Relaxed structures: Ag2CuVTe4

In Ag2CuVTe4, one Cu atom in 4 was replaced by Co or Cd. All runs used one cell of 32 atoms, in which the atoms and the lattice relaxed.

Ag2CuVTe4 (P-42m), relaxed in HISS:
{"group": "P-42m", "cell": {"a": 6.458, "c": 6.066}, "sites": [["Ag", "2f", 0, 0.5, 0.5], ["Cu", "1a", 0, 0, 0], ["Te", "4n", 0.2239, 0.2239, 0.7489], ["V", "1c", 0, 0, 0.5]]}

Co substituting for Cu in Ag2CuVTe4 (P-42m), 1 in 4, spin-polarized, relaxed in r2SCAN:
{"group": "I-42m", "cell": {"a": 12.728, "c": 11.936}, "sites": [["Ag", "16j", 0.0006, 0.2499, 0.2513], ["Co", "2b", 0, 0, 0.5], ["Cu", "2a", 0, 0, 0], ["Cu", "4c", 0, 0.5, 0], ["Te", "8i", 0.1158, 0.1158, 0.6176], ["Te", "8i", 0.116, 0.116, 0.1206], ["Te", "16j", 0.1153, 0.3833, 0.8793], ["V", "4d", 0, 0.5, 0.25], ["V", "4e", 0, 0, 0.2502]]}

Co substituting for Cu in Ag2CuVTe4 (P-42m), 1 in 4, spin-polarized, relaxed in PBEsol:
{"group": "I-42m", "cell": {"a": 12.423, "c": 11.729}, "sites": [["Ag", "16j", 0.0008, 0.2495, 0.7486], ["Co", "2b", 0, 0, 0.5], ["Cu", "2a", 0, 0, 0], ["Cu", "4c", 0, 0.5, 0], ["Te", "8i", 0.117, 0.117, 0.6128], ["Te", "8i", 0.1186, 0.1186, 0.1188], ["Te", "16j", 0.1188, 0.3808, 0.8817], ["V", "4d", 0, 0.5, 0.25], ["V", "4e", 0, 0, 0.2516]]}

Cd substituting for Cu in Ag2CuVTe4 (P-42m), 1 in 4, spin-polarized, relaxed in r2SCAN:
{"group": "I-42m", "cell": {"a": 12.717, "c": 12.389}, "sites": [["Ag", "16j", 0.0063, 0.2529, 0.2431], ["Cd", "2b", 0, 0, 0.5], ["Cu", "2a", 0, 0, 0], ["Cu", "4c", 0, 0.5, 0], ["Te", "8i", 0.118, 0.118, 0.1136], ["Te", "8i", 0.12, 0.12, 0.64], ["Te", "16j", 0.1139, 0.3851, 0.3781], ["V", "4d", 0, 0.5, 0.25], ["V", "4e", 0, 0, 0.2344]]}

Cd substituting for Cu in Ag2CuVTe4 (P-42m), 1 in 4, spin-polarized, relaxed in PBEsol:
{"group": "I-42m", "cell": {"a": 12.483, "c": 12.097}, "sites": [["Ag", "16j", 0.0059, 0.2532, 0.2435], ["Cd", "2b", 0, 0, 0.5], ["Cu", "2a", 0, 0, 0], ["Cu", "4c", 0, 0.5, 0], ["Te", "8i", 0.1193, 0.1193, 0.1134], ["Te", "8i", 0.1236, 0.1236, 0.6378], ["Te", "16j", 0.1166, 0.3826, 0.3806], ["V", "4d", 0, 0.5, 0.25], ["V", "4e", 0, 0, 0.2389]]}
